Relaxed structures from a DFT study of the reaction O-H* + GaEt3 → O-GaEt2* + C2H6 (first ligand exchange) on hydroxylated monoclinic HfO2(-111), with 2.3 terminal OH and 2.3 bridging OH per nm²

They can include metastable forms and reference structures, such as a clean host or a free molecule. Learned potentials proposed many of the starting structures, and made any amorphous part.

A slab (C6GaH27Hf36O78), relaxed in r2SCAN+rVV10 with the first 45 atoms held:
148
Lattice="11.8704 0 0 -4.9449 11.0328 0 0 0 30" pbc="T T F"
H 5.751 0.775 6.004
H 0.148 4.439 6
H 6.411 8.122 6.001
O 6.536 0.742 6.556
O 0.933 4.409 6.553
O 7.196 8.091 6.554
H 7.313 2.317 6.789
H 1.708 5.995 6.787
H -3.897 9.674 6.787
O 7.827 3.063 7.194
O 2.221 6.74 7.193
O -3.384 10.418 7.194
O 10.59 0.437 7.717
O 4.985 4.115 7.717
O -0.62 7.793 7.717
O 4.18 0.523 7.891
O -1.425 4.201 7.891
O 4.84 7.878 7.891
O 1.743 1.992 8.309
Hf 9.5 2.307 8.263
O 8.008 5.67 8.308
Hf 3.895 5.984 8.263
O 2.403 9.348 8.307
Hf -1.71 9.662 8.263
Hf 6.26 0.164 8.485
O 8.253 0.694 8.528
Hf 3.756 2.563 8.468
Hf 0.655 3.841 8.484
O 2.648 4.372 8.528
Hf -1.849 6.241 8.467
Hf 6.92 7.519 8.484
O -2.957 8.05 8.527
Hf 4.416 9.918 8.467
Hf 0.508 0.409 8.787
Hf 6.774 4.087 8.787
Hf 1.168 7.764 8.787
O 5.817 2.115 9.188
O 0.213 5.793 9.187
O 6.478 9.47 9.187
O -0.555 2.245 9.378
O 5.71 5.923 9.378
O 0.105 9.6 9.378
O 8.502 3.201 9.729
O 2.897 6.879 9.728
O -2.708 10.556 9.728
O 3.702 2.774 10.44
O -1.902 6.448 10.432
O 4.359 10.124 10.433
O 6.612 0.158 10.792
O 1.014 3.824 10.796
O 7.275 7.504 10.78
O 0.203 0.301 10.938
O 6.472 3.974 10.945
O 0.865 7.655 10.94
Hf 5.479 1.985 11.309
Hf -0.108 5.655 11.295
Hf 6.154 9.33 11.292
Hf -0.268 2.28 11.549
Hf 5.999 5.956 11.544
Hf 0.391 9.638 11.55
O 4.22 0.413 11.607
O -1.381 4.092 11.601
O 4.883 7.769 11.602
O 9.62 1.681 11.677
Hf 8.516 3.499 11.748
O 4.027 5.355 11.691
Hf 2.907 7.171 11.749
O -1.581 9.038 11.681
Hf -2.701 10.85 11.755
Hf 8.361 0.114 11.979
Hf 2.766 3.789 12.007
Hf -2.847 7.478 11.979
O 8.043 5.476 12.345
O 2.427 9.152 12.344
O 1.763 1.791 12.361
O 7.232 1.95 12.528
O 1.636 5.627 12.508
O -3.977 9.305 12.497
O -1.054 6.682 12.843
O 5.206 10.355 12.844
O 4.541 2.971 12.885
O -0.295 2.543 13.581
O 6.006 6.252 13.565
O 0.389 9.928 13.584
O 8.83 3.528 13.91
O 3.203 7.217 13.911
O -2.405 10.861 13.919
O 2.42 3.66 14.101
O -3.172 7.348 14.075
O 3.081 11.017 14.082
Hf 1.457 1.676 14.505
Hf 7.749 5.373 14.491
Hf 2.138 9.035 14.495
O -0.01 5.07 14.744
O 6.262 8.752 14.747
Hf 7.593 1.941 14.75
Hf 1.987 5.609 14.803
Hf -1.107 6.894 14.806
Hf -3.616 9.281 14.81
Hf 5.158 10.563 14.804
O 5.612 1.407 14.883
Hf 4.478 3.223 14.882
O 6.525 3.783 14.896
O 0.238 0.093 15.004
Hf 5.009 7.153 15.029
O 0.905 7.451 14.983
Hf -1.257 3.48 15.058
Hf -0.608 10.816 15.071
O 9.643 1.56 15.407
O 4.059 5.273 15.368
O -1.536 8.92 15.412
O 3.232 1.638 15.538
O -2.34 5.355 15.56
O 3.926 9.025 15.569
O 0.416 2.709 16.102
O 6.682 6.373 16.095
O 1.104 10.017 16.092
H 0.934 3.459 16.502
H 7.198 7.114 16.51
H 1.616 10.711 16.55
O 1.708 4.999 16.722
O 7.973 8.686 16.733
O 7.418 1.411 16.801
H 5.679 3.822 16.914
H 8.327 1.322 17.115
H 4.223 2.811 17.327
H 2.476 4.949 17.298
H -3.116 8.666 17.293
H 4.088 0.296 17.48
H 9.218 3.235 17.677
C 5.104 3.346 17.716
H 8.07 4.532 17.983
H 4.179 5.289 18.172
C 4.176 0.026 18.546
Ga 6.38 2.008 18.501
C 8.717 3.801 18.477
H -1.096 10.02 18.647
C 4.664 4.447 18.682
H 1.307 10.499 18.79
H 3.432 0.663 19.031
H 9.505 4.358 18.993
C 5.582 0.28 19.086
H 5.524 4.871 19.206
C 7.933 2.865 19.402
H 3.975 4.07 19.441
H 8.602 2.111 19.832
H 5.555 0.247 20.18
H 7.555 3.438 20.256

A slab (C6GaH27Hf36O78), relaxed in r2SCAN+rVV10 with the first 45 atoms held:
148
Lattice="11.8704 0 0 -4.9449 11.0328 0 0 0 30" pbc="T T F"
H 5.751 0.775 6.004
H 0.148 4.439 6
H 6.411 8.122 6.001
O 6.536 0.742 6.556
O 0.933 4.409 6.553
O 7.196 8.091 6.554
H 7.313 2.317 6.789
H 1.708 5.995 6.787
H -3.897 9.674 6.787
O 7.827 3.063 7.194
O 2.221 6.74 7.193
O -3.384 10.418 7.194
O 10.59 0.437 7.717
O 4.985 4.115 7.717
O -0.62 7.793 7.717
O 4.18 0.523 7.891
O -1.425 4.201 7.891
O 4.84 7.878 7.891
O 1.743 1.992 8.309
Hf 9.5 2.307 8.263
O 8.008 5.67 8.308
Hf 3.895 5.984 8.263
O 2.403 9.348 8.307
Hf -1.71 9.662 8.263
Hf 6.26 0.164 8.485
O 8.253 0.694 8.528
Hf 3.756 2.563 8.468
Hf 0.655 3.841 8.484
O 2.648 4.372 8.528
Hf -1.849 6.241 8.467
Hf 6.92 7.519 8.484
O -2.957 8.05 8.527
Hf 4.416 9.918 8.467
Hf 0.508 0.409 8.787
Hf 6.774 4.087 8.787
Hf 1.168 7.764 8.787
O 5.817 2.115 9.188
O 0.213 5.793 9.187
O 6.478 9.47 9.187
O -0.555 2.245 9.378
O 5.71 5.923 9.378
O 0.105 9.6 9.378
O 8.502 3.201 9.729
O 2.897 6.879 9.728
O -2.708 10.556 9.728
O 3.702 2.776 10.441
O -1.901 6.447 10.432
O 4.358 10.124 10.432
O 6.612 0.158 10.791
O 1.015 3.824 10.796
O 7.275 7.504 10.78
O 0.203 0.302 10.938
O 6.471 3.974 10.945
O 0.866 7.654 10.939
Hf 5.479 1.987 11.31
Hf -0.107 5.654 11.296
Hf 6.153 9.331 11.292
Hf 5.999 5.956 11.544
Hf 0.392 9.637 11.544
O 4.22 0.414 11.608
Hf -0.268 2.281 11.552
O -1.381 4.092 11.603
O 4.882 7.769 11.602
O 9.62 1.682 11.679
Hf 8.517 3.499 11.749
O 4.027 5.354 11.693
O -1.582 9.039 11.679
Hf 2.908 7.17 11.751
Hf -2.702 10.851 11.753
Hf 8.36 0.114 11.979
Hf 2.766 3.788 12.011
Hf -2.847 7.479 11.977
O 8.043 5.476 12.344
O 2.427 9.151 12.346
O 1.763 1.793 12.363
O 7.233 1.95 12.527
O 1.637 5.625 12.511
O -3.978 9.306 12.496
O -1.052 6.684 12.842
O 5.205 10.356 12.844
O 4.54 2.97 12.889
O -0.292 2.544 13.584
O 6.005 6.254 13.564
O 0.391 9.926 13.576
O 8.83 3.53 13.91
O 3.201 7.22 13.914
O -2.41 10.864 13.913
O 2.421 3.654 14.11
O -3.172 7.351 14.073
O 3.077 11.015 14.082
Hf 1.458 1.676 14.511
Hf 7.748 5.375 14.489
Hf 2.136 9.036 14.499
Hf 7.594 1.943 14.749
O -0.01 5.072 14.744
O 6.259 8.753 14.746
Hf 1.987 5.609 14.806
Hf -1.107 6.897 14.805
Hf -3.619 9.282 14.809
Hf 5.156 10.564 14.805
O 5.613 1.408 14.871
Hf 4.478 3.22 14.89
O 6.524 3.783 14.894
O 0.237 0.093 15.006
Hf 5.008 7.153 15.03
O 0.904 7.454 14.988
Hf -0.608 10.819 15.048
Hf -1.257 3.482 15.06
O 9.645 1.557 15.399
O 4.059 5.272 15.365
O -1.539 8.93 15.412
O 3.235 1.621 15.557
O -2.339 5.361 15.554
O 3.922 9.027 15.572
O 0.415 2.71 16.104
O 6.682 6.373 16.092
O 1.078 10.028 16.096
H 0.934 3.458 16.506
H 7.198 7.115 16.506
H 1.594 10.722 16.552
O 1.708 4.999 16.722
O 7.97 8.674 16.727
O 7.421 1.399 16.793
H 5.676 3.836 16.902
H 8.327 1.3 17.11
H 4.234 2.806 17.33
H 2.471 4.952 17.307
H -3.125 8.646 17.294
H 9.202 3.275 17.57
C 5.11 3.356 17.709
H 8.069 4.58 17.897
H 4.169 5.295 18.162
C 8.731 3.854 18.379
Ga 6.405 2.04 18.498
H 0.018 10.945 18.48
H 2.415 10.059 18.583
C 4.663 4.457 18.671
H 9.538 4.417 18.859
C 5.7 0.32 19.185
H 5.521 4.889 19.192
C 7.978 2.931 19.339
H 3.979 4.076 19.433
C 1.835 10.31 19.477
H 8.663 2.19 19.765
H 1.424 9.369 19.856
H 5.132 0.532 20.098
H 7.619 3.517 20.192
H 2.545 10.677 20.223

A slab (C6GaH27Hf36O78), relaxed in r2SCAN+rVV10 with the first 45 atoms held:
148
Lattice="11.8704 0 0 -4.9449 11.0328 0 0 0 30" pbc="T T F"
H 5.751 0.775 6.004
H 0.148 4.439 6
H 6.411 8.122 6.001
O 6.536 0.742 6.556
O 0.933 4.409 6.553
O 7.196 8.091 6.554
H 7.313 2.317 6.789
H 1.708 5.995 6.787
H -3.897 9.674 6.787
O 7.827 3.063 7.194
O 2.221 6.74 7.193
O -3.384 10.418 7.194
O 10.59 0.437 7.717
O 4.985 4.115 7.717
O -0.62 7.793 7.717
O 4.18 0.523 7.891
O -1.425 4.201 7.891
O 4.84 7.878 7.891
O 1.743 1.992 8.309
Hf 9.5 2.307 8.263
O 8.008 5.67 8.308
Hf 3.895 5.984 8.263
O 2.403 9.348 8.307
Hf -1.71 9.662 8.263
Hf 6.26 0.164 8.485
O 8.253 0.694 8.528
Hf 3.756 2.563 8.468
Hf 0.655 3.841 8.484
O 2.648 4.372 8.528
Hf -1.849 6.241 8.467
Hf 6.92 7.519 8.484
O -2.957 8.05 8.527
Hf 4.416 9.918 8.467
Hf 0.508 0.409 8.787
Hf 6.774 4.087 8.787
Hf 1.168 7.764 8.787
O 5.817 2.115 9.188
O 0.213 5.793 9.187
O 6.478 9.47 9.187
O -0.555 2.245 9.378
O 5.71 5.923 9.378
O 0.105 9.6 9.378
O 8.502 3.201 9.729
O 2.897 6.879 9.728
O -2.708 10.556 9.728
O 3.701 2.769 10.439
O -1.904 6.446 10.433
O 4.355 10.119 10.432
O 6.613 0.156 10.791
O 1.011 3.825 10.794
O 7.274 7.5 10.782
O 0.202 0.303 10.939
O 6.473 3.974 10.942
O 0.865 7.655 10.938
Hf 5.485 1.982 11.301
Hf -0.109 5.655 11.295
Hf 6.154 9.328 11.29
Hf 5.998 5.953 11.546
Hf 0.391 9.634 11.55
O 4.223 0.414 11.612
Hf -0.271 2.281 11.559
O -1.383 4.093 11.603
O 4.885 7.766 11.613
O 9.619 1.682 11.682
O 4.023 5.354 11.681
O -1.581 9.038 11.679
Hf 8.518 3.5 11.75
Hf 2.906 7.169 11.752
Hf -2.701 10.851 11.753
Hf 8.36 0.112 11.981
Hf 2.759 3.795 11.998
Hf -2.847 7.476 11.98
O 1.763 1.794 12.358
O 8.04 5.473 12.354
O 2.426 9.146 12.351
O 7.234 1.954 12.526
O 1.632 5.629 12.506
O -3.975 9.306 12.491
O -1.05 6.683 12.844
O 5.205 10.355 12.833
O 4.553 2.987 12.869
O -0.29 2.562 13.591
O 5.99 6.215 13.573
O 0.387 9.914 13.584
O 8.821 3.529 13.927
O 3.201 7.204 13.92
O -2.404 10.863 13.915
O 2.425 3.667 14.088
O -3.175 7.351 14.072
O 3.073 11.005 14.079
Hf 1.458 1.681 14.501
Hf 7.74 5.367 14.506
Hf 2.136 9.031 14.505
O 6.262 8.74 14.725
O 5.621 1.399 14.84
Hf 7.602 1.939 14.75
Hf 4.492 3.214 14.845
O -0.007 5.072 14.771
Hf 1.991 5.602 14.816
Hf -1.106 6.901 14.805
Hf -3.615 9.281 14.805
Hf 5.162 10.552 14.791
O 0.241 0.089 14.991
O 6.525 3.77 14.992
Hf 5.01 7.145 15.036
O 0.907 7.45 14.997
Hf -1.255 3.487 15.094
Hf -0.605 10.826 15.055
O 9.661 1.529 15.358
O 4.068 5.252 15.398
O -1.539 8.93 15.416
O 3.249 1.652 15.521
O -2.341 5.373 15.542
O 3.927 9.019 15.571
O 0.441 2.699 16.099
O 6.688 6.398 16.091
O 1.089 10.037 16.108
H 0.955 3.441 16.517
H 7.202 7.143 16.503
H 1.606 10.741 16.549
O 1.728 4.992 16.738
O 7.961 8.694 16.727
O 7.472 1.393 16.8
H 8.378 1.152 17.033
H 4.846 3.158 17.221
H 9.77 2.889 17.291
H 2.518 4.934 17.284
H -3.139 8.666 17.3
H 7.865 4.67 17.539
H 4.625 0.608 17.787
H -1.538 4.469 17.925
C 9.67 3.616 18.119
H 3.152 1.513 18.171
C 5.004 2.714 18.223
C 8.21 4.011 18.34
C 4.216 1.421 18.405
Ga 6.963 2.465 18.518
H 4.619 3.485 18.9
H 10.091 3.075 18.971
H 8.142 4.61 19.255
H 4.308 1.07 19.436
H 6.89 0.143 19.603
H 8.499 0.813 19.757
C 7.435 1.064 19.844
C 7.125 1.494 21.281
H 6.063 1.722 21.411
H 7.677 2.397 21.557
H 7.378 0.725 22.018

A slab (C6GaH27Hf36O78), relaxed in r2SCAN+rVV10 with the first 45 atoms held:
148
Lattice="11.8704 0 0 -4.9449 11.0328 0 0 0 30" pbc="T T F"
H 5.751 0.775 6.004
H 0.148 4.439 6
H 6.411 8.122 6.001
O 6.536 0.742 6.556
O 0.933 4.409 6.553
O 7.196 8.091 6.554
H 7.313 2.317 6.789
H 1.708 5.995 6.787
H -3.897 9.674 6.787
O 7.827 3.063 7.194
O 2.221 6.74 7.193
O -3.384 10.418 7.194
O 10.59 0.437 7.717
O 4.985 4.115 7.717
O -0.62 7.793 7.717
O 4.18 0.523 7.891
O -1.425 4.201 7.891
O 4.84 7.878 7.891
O 1.743 1.992 8.309
Hf 9.5 2.307 8.263
O 8.008 5.67 8.308
Hf 3.895 5.984 8.263
O 2.403 9.348 8.307
Hf -1.71 9.662 8.263
Hf 6.26 0.164 8.485
O 8.253 0.694 8.528
Hf 3.756 2.563 8.468
Hf 0.655 3.841 8.484
O 2.648 4.372 8.528
Hf -1.849 6.241 8.467
Hf 6.92 7.519 8.484
O -2.957 8.05 8.527
Hf 4.416 9.918 8.467
Hf 0.508 0.409 8.787
Hf 6.774 4.087 8.787
Hf 1.168 7.764 8.787
O 5.817 2.116 9.188
O 0.213 5.793 9.187
O 6.478 9.47 9.187
O -0.556 2.245 9.378
O 5.71 5.923 9.378
O 0.104 9.6 9.378
O 8.502 3.201 9.728
O 2.897 6.879 9.728
O -2.708 10.556 9.728
O 3.702 2.766 10.433
O -1.909 6.445 10.431
O 4.362 10.129 10.442
O 6.62 0.147 10.798
O 1.009 3.823 10.78
O 7.271 7.513 10.792
O 0.206 0.297 10.943
O 6.471 3.975 10.939
O 0.863 7.659 10.939
Hf 5.498 1.976 11.296
Hf -0.112 5.651 11.289
Hf 6.139 9.342 11.311
Hf -0.267 2.276 11.544
Hf 5.997 5.957 11.542
O 4.224 0.415 11.605
O -1.382 4.089 11.606
O 4.882 7.768 11.613
Hf 0.392 9.638 11.56
O 9.63 1.676 11.689
Hf 8.512 3.491 11.75
O 4.023 5.36 11.675
O -1.589 9.037 11.682
Hf -2.691 10.855 11.748
Hf 2.902 7.173 11.751
Hf 8.372 0.11 12.014
Hf 2.758 3.8 11.977
Hf -2.851 7.47 11.978
O 8.034 5.471 12.345
O 1.775 1.795 12.35
O 2.424 9.149 12.363
O 7.24 1.947 12.513
O 1.627 5.628 12.49
O -3.973 9.311 12.524
O 4.554 3.007 12.841
O -1.063 6.677 12.834
O 5.206 10.33 12.892
O -0.269 2.555 13.567
O 5.994 6.231 13.574
O 0.37 9.91 13.593
O 8.803 3.54 13.913
O 3.196 7.182 13.907
O -2.385 10.886 13.925
O 2.43 3.674 14.069
O -3.197 7.331 14.081
O 3.086 11.012 14.113
Hf 1.473 1.692 14.498
Hf 7.742 5.358 14.498
Hf 2.118 9.032 14.506
O -0.004 5.067 14.728
Hf -3.61 9.3 14.746
O 5.594 1.396 14.759
Hf 7.592 1.934 14.808
Hf 4.496 3.224 14.801
Hf 1.986 5.603 14.804
Hf -1.106 6.879 14.792
O 6.282 8.748 14.839
Hf 5.144 10.568 14.897
O 0.257 0.098 14.956
Hf -1.259 3.476 15.027
O 6.508 3.78 14.99
Hf 4.995 7.14 15.033
O 0.9 7.444 14.999
Hf -0.594 10.846 15.089
O 9.661 1.596 15.378
O 4.064 5.253 15.412
O -1.55 8.883 15.355
O 3.261 1.696 15.543
O 3.9 8.972 15.55
O -2.342 5.346 15.572
O 0.411 2.712 16.091
O 6.68 6.364 16.107
O 1.101 10.059 16.101
H 0.927 3.456 16.503
H 1.608 10.805 16.515
H 7.187 7.062 16.562
O 7.307 1.362 16.735
O 1.698 5.003 16.725
O -3.716 8.857 16.826
H -2.806 8.624 17.048
H 10.834 0.389 17.131
H 5.595 9.631 17.072
H 8.077 1.321 17.31
H 2.472 4.971 17.293
H -1.421 10.263 17.267
H 1.787 1.164 17.638
C 5.768 10.503 17.717
H 4.211 0.737 17.946
C -1.454 10.961 18.123
H 3.63 10.546 18.254
C 2.071 0.421 18.387
Ga -4.289 10.047 18.446
C 4.619 10.628 18.716
H 7.286 6.849 18.772
H -1.054 10.358 18.943
H 9.609 0.551 19.245
H 5.774 7.653 19.16
H 2.054 0.95 19.347
C 6.775 7.428 19.545
H 4.668 9.846 19.479
C 7.55 8.699 19.9
H -3.3 8.442 20.206
H 6.643 6.76 20.402
H 7.099 9.18 20.776

A slab (H12Hf36O78), relaxed in r2SCAN+rVV10 with the first 45 atoms held:
126
Lattice="11.8704 0 0 -4.9449 11.0328 0 0 0 30" pbc="T T F"
H 5.751 0.775 6.004
H 0.148 4.439 6
H 6.411 8.122 6.001
O 6.536 0.742 6.556
O 0.933 4.409 6.553
O 7.196 8.091 6.554
H 7.313 2.317 6.789
H 1.708 5.995 6.787
H -3.897 9.674 6.787
O 7.827 3.063 7.194
O 2.221 6.74 7.193
O -3.384 10.418 7.194
O 10.59 0.437 7.717
O 4.985 4.115 7.717
O -0.62 7.793 7.717
O 4.18 0.523 7.891
O -1.425 4.201 7.891
O 4.84 7.878 7.891
O 1.743 1.992 8.309
Hf 9.5 2.307 8.263
O 8.008 5.67 8.308
Hf 3.895 5.984 8.263
O 2.403 9.348 8.307
Hf -1.71 9.662 8.263
Hf 6.26 0.164 8.485
O 8.253 0.694 8.528
Hf 3.756 2.563 8.468
Hf 0.655 3.841 8.484
O 2.648 4.372 8.528
Hf -1.849 6.241 8.467
Hf 6.92 7.519 8.484
O -2.957 8.05 8.527
Hf 4.416 9.918 8.467
Hf 0.508 0.409 8.787
Hf 6.774 4.087 8.787
Hf 1.168 7.764 8.787
O 5.817 2.116 9.188
O 0.213 5.793 9.187
O 6.478 9.47 9.187
O -0.556 2.245 9.378
O 5.71 5.923 9.378
O 0.104 9.6 9.378
O 8.502 3.201 9.728
O 2.897 6.879 9.728
O -2.708 10.556 9.728
O 3.696 2.761 10.435
O -1.906 6.434 10.433
O 4.36 10.123 10.437
O 6.611 0.145 10.79
O 1.006 3.823 10.786
O 7.274 7.518 10.788
O 0.206 0.295 10.939
O 6.467 3.974 10.938
O 0.865 7.654 10.939
Hf 5.493 1.979 11.297
Hf -0.108 5.649 11.294
Hf 6.142 9.336 11.296
Hf -0.273 2.275 11.548
Hf 6 5.953 11.544
O 4.227 0.411 11.62
O -1.379 4.09 11.629
O 4.883 7.771 11.609
Hf 0.39 9.626 11.552
O 9.622 1.683 11.677
O 4.021 5.358 11.677
O -1.595 9.036 11.675
Hf -2.691 10.86 11.742
Hf 8.507 3.505 11.766
Hf 2.909 7.173 11.76
Hf 8.359 0.121 11.99
Hf 2.755 3.795 11.986
Hf -2.848 7.453 11.977
O 1.765 1.795 12.355
O 8.028 5.478 12.352
O 2.427 9.151 12.361
O 7.234 1.95 12.506
O 1.633 5.625 12.502
O -3.975 9.312 12.531
O 4.545 3.003 12.846
O -1.048 6.686 12.838
O 5.215 10.368 12.853
O -0.29 2.51 13.583
O 5.975 6.223 13.562
O 0.36 9.859 13.589
O 8.796 3.518 13.934
O 3.186 7.203 13.932
O -2.405 10.887 13.906
O 2.413 3.651 14.082
O -3.17 7.34 14.07
O 3.08 11.008 14.086
Hf 1.465 1.687 14.519
Hf 2.137 9.025 14.519
Hf 7.686 5.391 14.576
O 5.587 1.377 14.733
O -0.018 5.064 14.717
Hf -3.62 9.297 14.706
Hf 7.585 1.924 14.805
Hf 4.486 3.204 14.811
Hf 1.984 5.606 14.8
Hf -1.113 6.877 14.801
O 6.265 8.77 14.752
Hf 5.146 10.566 14.82
Hf -1.273 3.469 15.031
O 6.493 3.752 15.005
O 0.887 7.449 15.022
Hf -0.6 10.818 15.044
O 0.263 0.08 15.053
Hf 5.049 7.119 15.074
O 9.659 1.562 15.415
O 4.041 5.227 15.398
O -1.616 8.938 15.446
O 3.257 1.656 15.579
O -2.339 5.353 15.583
O 3.928 9.025 15.584
O 6.681 6.409 16.045
O 0.412 2.72 16.097
O 1.069 10.063 16.105
H 0.923 3.476 16.495
H 1.584 10.814 16.506
H 7.397 7.535 16.55
O 7.292 1.33 16.731
O 1.679 5.02 16.727
O 7.925 8.452 16.719
H -3.128 8.259 17.189
H 8.077 1.291 17.283
H 2.461 4.977 17.283

A slab (C4GaH21Hf36O78), relaxed in r2SCAN+rVV10 with the first 45 atoms held:
140
Lattice="11.8704 0 0 -4.9449 11.0328 0 0 0 30" pbc="T T F"
H 5.751 0.775 6.004
H 0.148 4.439 6
H 6.411 8.122 6.001
O 6.536 0.742 6.556
O 0.933 4.409 6.553
O 7.196 8.091 6.554
H 7.313 2.317 6.789
H 1.708 5.995 6.787
H -3.897 9.674 6.787
O 7.827 3.063 7.194
O 2.221 6.74 7.193
O -3.384 10.418 7.194
O 10.59 0.437 7.717
O 4.985 4.115 7.717
O -0.62 7.793 7.717
O 4.18 0.523 7.891
O -1.425 4.201 7.891
O 4.84 7.878 7.891
O 1.743 1.992 8.309
Hf 9.5 2.307 8.263
O 8.008 5.67 8.308
Hf 3.895 5.984 8.263
O 2.403 9.348 8.307
Hf -1.71 9.662 8.263
Hf 6.26 0.164 8.485
O 8.253 0.694 8.528
Hf 3.756 2.563 8.468
Hf 0.655 3.841 8.484
O 2.648 4.372 8.528
Hf -1.849 6.241 8.467
Hf 6.92 7.519 8.484
O -2.957 8.05 8.527
Hf 4.416 9.918 8.467
Hf 0.508 0.409 8.787
Hf 6.774 4.087 8.787
Hf 1.168 7.764 8.787
O 5.817 2.115 9.188
O 0.213 5.793 9.187
O 6.478 9.47 9.187
O -0.555 2.245 9.378
O 5.71 5.923 9.378
O 0.105 9.6 9.378
O 8.502 3.201 9.729
O 2.897 6.879 9.728
O -2.708 10.556 9.728
O 3.699 2.767 10.434
O -1.907 6.442 10.434
O 4.363 10.129 10.437
O 6.614 0.146 10.79
O 1.008 3.824 10.784
O 7.276 7.514 10.788
O 0.206 0.296 10.942
O 6.469 3.978 10.939
O 0.864 7.654 10.938
Hf 5.493 1.978 11.296
Hf -0.111 5.652 11.293
Hf 6.146 9.335 11.298
Hf -0.269 2.277 11.548
Hf 5.999 5.958 11.547
Hf 0.391 9.63 11.544
O 4.223 0.413 11.611
O -1.38 4.091 11.618
O 4.882 7.77 11.598
O 9.628 1.68 11.686
O 4.025 5.358 11.683
O -1.593 9.037 11.678
Hf -2.697 10.855 11.748
Hf 8.509 3.501 11.759
Hf 2.91 7.17 11.756
Hf 8.363 0.119 11.992
Hf 2.756 3.796 11.984
Hf -2.85 7.465 11.985
O 1.77 1.795 12.355
O 8.03 5.478 12.355
O 2.43 9.147 12.355
O 7.237 1.953 12.5
O 1.631 5.625 12.5
O -3.981 9.308 12.531
O 4.546 3 12.845
O -1.053 6.682 12.842
O 5.212 10.341 12.868
O -0.279 2.537 13.579
O 5.99 6.263 13.571
O 0.372 9.886 13.573
O 8.805 3.522 13.926
O 3.201 7.188 13.924
O -2.4 10.882 13.914
O 2.424 3.659 14.082
O -3.168 7.349 14.086
O 3.082 11.022 14.082
Hf 1.471 1.69 14.513
Hf 7.715 5.379 14.541
Hf 2.132 9.028 14.5
O 5.596 1.387 14.738
O -0.008 5.068 14.732
Hf 7.592 1.929 14.802
Hf 4.493 3.209 14.809
Hf 1.99 5.605 14.803
Hf -1.104 6.881 14.803
Hf -3.612 9.299 14.757
Hf 5.147 10.573 14.837
O 6.283 8.769 14.86
O 0.254 0.101 15
Hf -1.263 3.471 15.037
O 6.5 3.759 14.977
O 0.9 7.449 15.005
Hf -0.59 10.827 15.036
Hf 5.028 7.131 15.08
O 9.665 1.57 15.415
O 4.051 5.233 15.412
O -1.554 8.93 15.419
O 3.908 9.023 15.533
O 3.263 1.661 15.575
O -2.334 5.346 15.571
O 0.421 2.718 16.1
O 6.684 6.335 16.051
O 1.08 10.067 16.098
H 0.932 3.471 16.501
H 1.597 10.814 16.498
O 7.303 1.352 16.735
O 1.692 5.027 16.734
O -3.739 8.791 16.825
H -2.823 8.752 17.127
H 8.091 1.33 17.284
H 2.479 4.985 17.283
H 5.915 10.089 17.285
Ga 7.116 7.309 17.635
H 4.545 7.804 17.572
H 7.946 4.364 17.691
H -2.474 6.392 18.225
C 5.397 8.154 18.178
C 5.42 9.683 18.178
H 4.418 10.115 18.252
C 8.057 4.765 18.701
C 8.408 6.255 18.677
H 6.015 10.067 19.009
H 8.823 4.173 19.211
H 7.111 4.58 19.215
H 5.152 7.792 19.182
H 8.479 6.645 19.697
